Relaxed structures from a DFT study of N on O's site in SiO2 (P3221)

They can include metastable forms, forms that only their symmetry keeps from distorting, and reference structures, such as a clean host or a free molecule. Many lattices were held, and may come from another functional. Learned potentials proposed many of the starting structures, and made any amorphous part.

A supercell with the defect (1 N, 95 O and 48 Si atoms, net moment 1 μB), relaxed in HSE06:
144
Lattice="-12.2981 4.2602 0 -2.4596 -12.7805 0 7.3788 4.2602 10.8321" pbc="T T T"
Si -13.458 -6.262 0.003
Si -8.541 -6.26 0.002
Si -11.003 -1.995 0.009
Si -1.166 -2.006 0.006
Si -8.538 2.253 -0.001
O -4.63 -10.283 0.643
O -7.087 -6.019 0.648
O -2.172 -6.04 0.615
O -4.619 -1.771 0.641
O -12.007 2.517 0.636
O -12.006 -6.019 0.652
O -9.547 -1.755 0.652
O -7.091 2.49 0.659
O -9.553 1.753 1.15
O -4.629 1.751 1.146
O -2.169 -11.018 1.159
O -9.545 -6.761 1.16
O -4.629 -6.764 1.155
O -12.009 -2.477 1.173
O -7.083 -2.492 1.157
O -2.16 -2.516 1.17
Si -3.623 -10.775 1.804
Si -10.998 -6.519 1.807
Si -6.081 -6.52 1.805
Si -1.177 -6.505 1.797
Si -8.536 -2.257 1.805
Si -3.617 -2.262 1.807
Si -11.004 2.01 1.793
Si -6.075 1.992 1.808
O -9.05 -3.64 2.447
O 0.747 -3.628 2.425
O -11.515 -7.899 2.451
O -6.598 -7.899 2.451
O -1.679 -7.884 2.457
O -4.139 -3.639 2.453
O -6.585 0.612 2.462
O -1.679 0.629 2.458
O -1.146 -5.361 2.935
O -3.55 -9.649 2.956
O -10.921 -5.401 2.966
O -6.004 -5.402 2.965
O -8.466 -1.14 2.969
O -3.547 -1.134 2.958
O 1.373 -1.14 2.958
O -5.997 3.112 2.965
Si -7.529 -8.523 3.611
Si -2.612 -8.517 3.609
Si -9.979 -4.265 3.608
Si -5.069 -4.264 3.612
Si -0.208 -4.221 3.584
Si -7.524 -0.008 3.619
Si -2.62 0.008 3.611
Si -9.989 4.257 3.609
O -1.166 -3.096 4.231
O -3.562 1.146 4.249
O -8.47 -7.389 4.257
O -3.549 -7.385 4.264
O -10.914 -3.126 4.256
O -6.004 -3.125 4.258
O -8.46 1.133 4.259
O 1.372 1.133 4.256
O -1.678 -9.148 4.763
O -9.044 -4.888 4.765
O -4.137 -4.884 4.772
N 0.824 -4.768 4.826
O -6.603 -0.636 4.785
O -1.695 -0.602 4.784
O -9.054 3.632 4.765
O -4.136 3.643 4.774
Si -8.536 -6.268 5.415
Si -3.618 -6.262 5.419
Si 1.336 -6.276 5.428
Si -6.063 -2.011 5.423
Si -1.176 -1.99 5.411
Si -8.539 2.254 5.416
Si -3.623 2.259 5.416
Si 1.298 2.254 5.412
O 0.291 -1.768 6.033
O -7.082 -6.029 6.061
O -2.16 -6.016 6.059
O -9.493 -1.844 6.059
O -4.603 -1.758 6.051
O -7.085 2.499 6.062
O -2.167 2.494 6.059
O 2.751 2.5 6.058
O -4.619 -6.757 6.582
O 0.3 -6.736 6.577
O -7.034 -2.525 6.604
O -2.154 -2.49 6.593
O 2.755 -2.496 6.577
O -4.627 1.762 6.576
O 0.291 1.757 6.57
O -7.087 6.022 6.572
Si -6.076 -6.517 7.223
Si -1.158 -6.509 7.223
Si -8.496 -2.298 7.237
Si -3.613 -2.251 7.227
Si 1.291 -2.26 7.199
Si -6.081 2.004 7.222
Si -1.161 2.003 7.219
Si 3.757 2.004 7.217
O -1.668 -7.893 7.864
O -9.012 -3.671 7.897
O -4.133 -3.63 7.872
O 0.775 -3.63 7.868
O -6.597 0.626 7.871
O -1.682 0.631 7.877
O 3.239 0.627 7.865
O -4.133 4.886 7.873
O -6.004 -5.393 8.378
O -1.093 -5.392 8.383
O 3.848 -5.419 8.377
O -3.554 -1.129 8.384
O 1.354 -1.128 8.35
O -6.006 3.126 8.379
O -1.081 3.128 8.371
O 3.828 3.129 8.372
Si 2.308 -8.526 9.033
Si -5.067 -4.259 9.028
Si -0.154 -4.253 9.027
Si -7.529 -0.009 9.024
Si -2.616 0.006 9.035
Si 2.297 -0.005 9.012
Si -5.071 4.263 9.028
Si -0.142 4.26 9.022
O 1.376 -7.37 9.654
O -6.003 -3.124 9.68
O -1.092 -3.119 9.675
O 3.812 -3.146 9.665
O -3.553 1.14 9.688
O 1.368 1.132 9.672
O -6.008 5.401 9.673
O -1.078 5.396 9.671
O -4.133 -4.887 10.184
O 0.778 -4.879 10.185
O -6.593 -0.622 10.186
O -1.681 -0.62 10.19
O 3.227 -0.642 10.165
O -4.138 3.642 10.187
O 0.793 3.634 10.177
O 5.669 3.631 10.213
Si 1.297 -6.262 10.824
Si 3.747 -2.018 10.816
Si 1.304 2.254 10.828
